Relaxed structures: Fdd2 PdF4(110) on P63/mmc WSe2(0001)

1 cell of PdF4(110) on 4 of WSe2(0001), with [001] along [1-100]; the film is strained by +2.3% and +0.7% in the plane and −0.4% along its normal. The learned potential PET-MAD placed the film on the substrate, for up to three pairs of terminations. DFT then relaxed up to 6 Å on each side of the interface, with the rest of the substrate held and the rest of the film rigid, and the same atoms of each slab alone.

The interface (56 F, 14 Pd, 32 Se and 16 W atoms), relaxed in r2SCAN+rVV10:
118
Lattice="0 5.7146 0 -6.5986 0 0 0 0 61.44" pbc="T T F"
Se -4.942 0.946 6.507
Se -1.643 0.946 6.507
Se -6.592 3.803 6.507
Se -3.293 3.803 6.507
W -6.595 1.898 8.171
W -3.296 1.898 8.171
W -4.945 4.755 8.171
W -1.646 4.755 8.171
Se -4.945 0.945 9.831
Se -1.646 0.945 9.831
Se -6.595 3.803 9.831
Se -3.296 3.803 9.831
Se -3.299 1.905 13.147
Se 0 1.905 13.147
Se -4.949 4.762 13.147
Se -1.65 4.762 13.147
W -4.949 0.952 14.814
W -1.65 0.952 14.814
W -3.299 3.81 14.814
W 0 3.81 14.814
Se -3.299 1.905 16.48
Se 0 1.905 16.48
Se -4.949 4.762 16.48
Se -1.65 4.762 16.48
Se -4.949 0.952 19.689
Se -1.65 0.952 19.689
Se -3.299 3.81 19.689
Se 0 3.81 19.689
W -3.299 1.905 21.355
W 0 1.905 21.355
W -4.949 4.762 21.355
W -1.65 4.762 21.355
Se -4.949 0.952 23.022
Se -1.65 0.952 23.022
Se -3.299 3.81 23.022
Se 0 3.81 23.022
Se -3.28 0.003 26.246
Se -4.934 2.878 26.236
Se -1.627 2.88 26.234
Se -6.58 0.014 26.251
W -6.582 1.928 27.895
W -3.278 1.919 27.879
W -4.933 4.774 27.909
W -1.627 4.774 27.91
Se -6.579 0.03 29.574
Se -3.28 0.026 29.568
Se -4.914 2.857 29.554
Se -1.645 2.86 29.562
F -6.503 3.716 31.555
F -3.524 3.806 31.941
F -1.414 2.218 33.094
F -1.474 4.996 33.267
F -5.382 2.222 33.44
Pd -0.117 3.513 33.41
Pd -3.417 4.888 33.472
F -5.365 4.984 33.624
F -3.294 0.644 34.802
F -3.232 3.521 34.775
F -0.367 0.744 35.368
F -0.343 3.465 35.363
F -4.892 2.062 36.547
F -4.848 5.037 36.534
Pd -3.522 0.592 36.727
Pd -0.231 1.998 36.719
F -2.166 2.078 36.883
F -2.192 5.037 36.883
F -0.132 0.736 38.069
F -0.084 3.497 38.051
F -3.732 0.647 38.642
F -3.792 3.592 38.626
F -1.669 2.171 39.804
F -1.688 4.92 39.805
Pd -0.324 3.437 39.976
Pd -3.622 4.849 39.974
F -5.564 4.925 40.136
F -5.603 2.175 40.163
F -3.504 0.64 41.312
F -3.551 3.593 41.33
F -0.613 0.735 41.887
F -0.553 3.504 41.903
F -5.108 2.063 43.066
F -5.088 5.028 43.065
Pd -3.743 0.579 43.237
Pd -0.443 1.991 43.235
F -2.385 2.067 43.397
F -2.424 5.033 43.424
F -0.372 0.736 44.591
F -0.324 3.497 44.573
F -4.033 3.592 45.148
F -3.972 0.647 45.164
F -1.909 2.171 46.326
F -1.929 4.92 46.327
Pd -0.564 3.437 46.498
Pd -3.862 4.849 46.496
F -5.844 2.175 46.685
F -5.805 4.925 46.658
F -3.744 0.64 47.834
F -3.791 3.593 47.852
F -0.854 0.735 48.409
F -0.793 3.504 48.425
F -5.367 2.061 49.604
F -5.332 5.021 49.587
Pd -4.002 0.572 49.758
Pd -0.709 1.993 49.759
F -2.646 2.064 49.93
F -2.684 5.011 49.939
F -0.599 0.707 51.074
F -0.591 3.456 51.108
F -4.242 0.611 51.688
F -4.285 3.567 51.695
F -2.157 2.142 52.939
F -2.203 4.909 52.897
Pd -4.139 4.836 53.03
Pd -0.837 3.42 53.09
F -6.072 4.92 53.212
F -6.122 2.138 53.257
F -4.048 3.671 54.449
F -1.044 3.512 54.921

The strained slab of Fdd2 PdF4(110) alone (56 F and 14 Pd atoms), relaxed in r2SCAN+rVV10:
70
Lattice="0 5.7146 0 -6.5986 0 0 0 0 38.4" pbc="T T F"
F -6.521 3.542 7.52
F -3.497 3.717 7.977
F -1.435 2.173 9.191
F -1.475 4.938 9.243
Pd -0.107 3.445 9.358
Pd -3.405 4.842 9.423
F -5.37 2.173 9.478
F -5.339 4.929 9.54
F -3.307 0.621 10.754
F -3.267 3.596 10.756
F -0.327 3.47 11.341
F -0.356 0.732 11.352
F -4.887 2.067 12.52
F -4.854 5.035 12.511
Pd -3.525 0.589 12.688
Pd -0.229 2.007 12.682
F -2.169 2.079 12.828
F -2.2 5.029 12.846
F -0.134 0.745 14.033
F -0.087 3.506 14.015
F -3.735 0.656 14.607
F -3.795 3.601 14.591
F -1.671 2.18 15.768
F -1.691 4.929 15.77
Pd -0.327 3.446 15.941
Pd -3.625 4.858 15.939
F -5.606 2.184 16.127
F -5.567 4.934 16.1
F -3.506 0.649 17.276
F -3.554 3.602 17.294
F -0.616 0.744 17.852
F -0.555 3.513 17.868
F -5.11 2.072 19.031
F -5.091 5.037 19.03
Pd -3.746 0.589 19.202
Pd -0.446 2 19.2
F -2.388 2.076 19.361
F -2.427 5.042 19.388
F -0.327 3.506 20.538
F -0.375 0.745 20.555
F -3.975 0.656 21.129
F -4.035 3.601 21.113
F -1.912 2.18 22.291
F -1.931 4.929 22.292
Pd -0.567 3.446 22.463
Pd -3.865 4.858 22.461
F -5.846 2.184 22.649
F -5.807 4.934 22.622
F -3.746 0.649 23.799
F -3.794 3.602 23.816
F -0.856 0.744 24.374
F -0.796 3.513 24.39
F -5.369 2.07 25.569
F -5.335 5.03 25.552
Pd -4.005 0.581 25.723
Pd -0.712 2.002 25.723
F -2.648 2.073 25.895
F -2.686 5.02 25.903
F -0.601 0.716 27.038
F -0.594 3.465 27.073
F -4.245 0.62 27.653
F -4.288 3.576 27.66
F -2.16 2.151 28.904
F -2.205 4.918 28.862
Pd -4.142 4.845 28.994
Pd -0.84 3.429 29.055
F -6.125 2.147 29.221
F -6.075 4.93 29.176
F -4.051 3.68 30.413
F -1.047 3.521 30.886
